Relaxed structures: Fm-3m SrS(100) on Pca21 PtGeSe(010)

2 cells of SrS(100) on 1 of PtGeSe(010), with [010] along [001]; the film is strained by +0.2% and −0.2% in the plane and +0.2% along its normal. The learned potential PET-MAD placed the film on the substrate, for up to three pairs of terminations. DFT then relaxed up to 6 Å on each side of the interface, with the rest of the substrate held and the rest of the film rigid, and the same atoms of each slab alone.

The interface (16 Ge, 16 Pt, 12 S, 16 Se and 12 Sr atoms), relaxed in r2SCAN+rVV10:
72
Lattice="6.0099 0 0 0 6.0374 0 0 0 56" pbc="T T F"
Se 0.707 3.715 7.59
Se 3.711 5.343 7.592
Pt 2.983 3.028 8.469
Pt 5.991 6.031 8.467
Ge 2.283 0.704 9.004
Ge 5.288 2.317 9.003
Ge 2.249 3.743 10.648
Ge 5.253 5.313 10.645
Pt 6.002 3.059 11.301
Pt 2.996 5.999 11.302
Se 0.676 0.713 12.046
Se 3.685 2.306 12.047
Se 0.693 3.721 13.723
Se 3.698 5.335 13.723
Pt 0.022 0.053 14.475
Pt 3.027 2.965 14.475
Ge 2.297 0.715 15.176
Ge 5.302 2.304 15.176
Ge 2.297 3.734 16.701
Ge 5.302 5.322 16.701
Pt 0.022 3.072 17.402
Pt 3.027 5.984 17.402
Se 0.693 0.702 18.153
Se 3.698 2.316 18.153
Se 0.693 3.721 19.816
Se 3.698 5.335 19.816
Pt 0.022 0.053 20.567
Pt 3.027 2.965 20.567
Ge 2.297 0.715 21.269
Ge 5.302 2.304 21.269
Ge 2.297 3.734 22.793
Ge 5.302 5.322 22.793
Pt 0.022 3.072 23.494
Pt 3.027 5.984 23.494
Se 0.693 0.702 24.246
Se 3.698 2.316 24.246
Se 0.687 3.727 25.93
Se 3.692 5.332 25.93
Pt 0.008 0.039 26.686
Pt 3.013 2.984 26.685
Ge 2.264 0.732 27.343
Ge 5.269 2.291 27.344
Ge 2.318 3.74 28.954
Ge 5.322 5.321 28.955
Pt 0.033 3.032 29.533
Pt 3.037 6.031 29.532
Se 0.765 0.705 30.32
Se 3.77 2.321 30.321
S 0.614 3.063 33.244
S 3.619 6.018 33.247
Sr 0.616 0.009 33.333
Sr 3.621 3.036 33.331
S 0.621 0.021 36.305
Sr 3.625 0.009 36.276
Sr 0.62 3.037 36.275
S 3.626 3.025 36.305
Sr 0.623 0.014 39.297
S 3.628 0.014 39.297
S 0.623 3.033 39.297
Sr 3.628 3.033 39.297
S 0.623 0.014 42.317
Sr 3.628 0.014 42.317
Sr 0.623 3.033 42.317
S 3.628 3.033 42.317
Sr 0.628 0.017 45.339
S 3.632 0.017 45.323
S 0.627 3.036 45.323
Sr 3.633 3.036 45.339
S 0.626 0.016 48.324
Sr 3.631 0.015 48.279
Sr 0.626 3.034 48.279
S 3.631 3.035 48.324

The strained slab of Fm-3m SrS(100) alone (12 S and 12 Sr atoms), relaxed in r2SCAN+rVV10:
24
Lattice="6.0099 0 0 0 6.0374 0 0 0 28.8" pbc="T T F"
Sr 0.655 0.017 6.928
S 3.66 0.021 6.881
S 0.656 3.039 6.88
Sr 3.661 3.038 6.928
S 0.652 0.02 9.888
Sr 3.658 0.021 9.869
Sr 0.655 3.038 9.868
S 3.658 3.04 9.889
Sr 0.653 0.019 12.893
S 3.658 0.019 12.893
S 0.653 3.038 12.893
Sr 3.658 3.038 12.893
S 0.653 0.019 15.913
Sr 3.658 0.019 15.913
Sr 0.653 3.038 15.913
S 3.658 3.038 15.913
Sr 0.658 0.022 18.934
S 3.662 0.022 18.918
S 0.657 3.041 18.918
Sr 3.663 3.041 18.934
S 0.656 0.021 21.919
Sr 3.661 0.02 21.874
Sr 0.656 3.039 21.874
S 3.661 3.04 21.919
